Relaxed surfaces of Al7Ti3 (C2/m)

Miller indices refer to the conventional cell with roughly a = 9.7 Å, b = 5.6 Å, c = 11.6 Å, beta = 98.8°. A slab's termination, or an adsorbate's site, needn't be the most stable one. Unless it was free, the lattice is the bulk crystal's, which may come from another functional.

A (001) slab (14 Al and 6 Ti atoms), relaxed in r2SCAN:
20
Lattice="5.5881 0 0 -2.7941 4.8699 0 0 0 23.9345" pbc="T T F"
Al 0 0.19 7.209
Al -1.396 2.632 7.174
Al 1.396 2.632 7.174
Ti 2.794 0.195 7.503
Al 2.794 1.82 9.595
Ti 0 1.792 9.661
Al -1.38 4.215 9.654
Al 1.38 4.215 9.654
Ti 2.794 3.372 11.809
Al 1.407 0.907 11.967
Al 4.181 0.907 11.967
Ti 0 3.312 12.125
Ti 0 0.022 14.273
Al -1.414 2.469 14.28
Al 1.414 2.469 14.28
Al 0 4.864 14.339
Ti 2.794 1.619 16.431
Al 0 1.624 16.725
Al -1.398 4.052 16.76
Al 1.398 4.052 16.76

A (001) slab with H added as an adsorbate (14 Al, 1 H and 6 Ti atoms), relaxed in r2SCAN with the first 12 atoms held:
21
Lattice="5.5881 0 0 -2.7941 4.8699 0 0 0 23.9345" pbc="T T F"
Al -1.396 2.632 5.924
Al 1.396 2.632 5.924
Al 0 0.19 5.959
Ti 2.794 0.195 6.253
Al 2.794 1.82 8.345
Ti 0 1.792 8.411
Al -1.38 4.215 8.404
Al 1.38 4.215 8.404
Ti 2.794 3.372 10.559
Al 1.407 0.907 10.717
Al 4.181 0.907 10.717
Ti 0 3.312 10.875
Al 1.444 2.453 12.991
Al 4.169 2.47 13.029
Ti -0.012 0.023 13.056
Al -0.005 4.863 13.09
Ti 2.827 1.6 15.207
Al 0.034 1.643 15.413
Al 1.402 4.01 15.461
Al -1.427 4.066 15.476
H 4.15 0.82 16.348

A (001) slab with N added as an adsorbate (14 Al, 1 N and 6 Ti atoms), relaxed in r2SCAN with the first 12 atoms held:
21
Lattice="5.5881 0 0 -2.7941 4.8699 0 0 0 23.9345" pbc="T T F"
Al -1.396 2.632 5.924
Al 1.396 2.632 5.924
Al 0 0.19 5.959
Ti 2.794 0.195 6.253
Al 2.794 1.82 8.345
Ti 0 1.792 8.411
Al -1.38 4.215 8.404
Al 1.38 4.215 8.404
Ti 2.794 3.372 10.559
Al 1.407 0.907 10.717
Al 4.181 0.907 10.717
Ti 0 3.312 10.875
Al -1.413 2.492 12.98
Al 1.421 2.492 13.025
Al 2.8 0.016 13.078
Ti 0.016 0.053 13.077
Ti 2.961 1.725 15.317
Al 1.468 4.096 15.301
Al 0.22 1.657 15.632
Al -1.269 4.233 15.654
N -1.281 2.501 16.311

A (001) slab with N added as an adsorbate (14 Al, 1 N and 6 Ti atoms), relaxed in r2SCAN with the first 12 atoms held:
21
Lattice="5.5881 0 0 -2.7941 4.8699 0 0 0 23.9345" pbc="T T F"
Al -1.396 2.632 5.924
Al 1.396 2.632 5.924
Al 0 0.19 5.959
Ti 2.794 0.195 6.253
Al 2.794 1.82 8.345
Ti 0 1.792 8.411
Al -1.38 4.215 8.404
Al 1.38 4.215 8.404
Ti 2.794 3.372 10.559
Al 1.407 0.907 10.717
Al 4.181 0.907 10.717
Ti 0 3.312 10.875
Ti -0.001 0.031 13.031
Al -1.421 2.482 13.031
Al 1.415 2.482 13.029
Al 2.793 0.016 13.053
Al -0.008 1.625 15.261
Ti 2.786 1.72 15.322
Al -1.338 4.107 15.648
Al 1.325 4.107 15.644
N 2.786 3.234 16.381
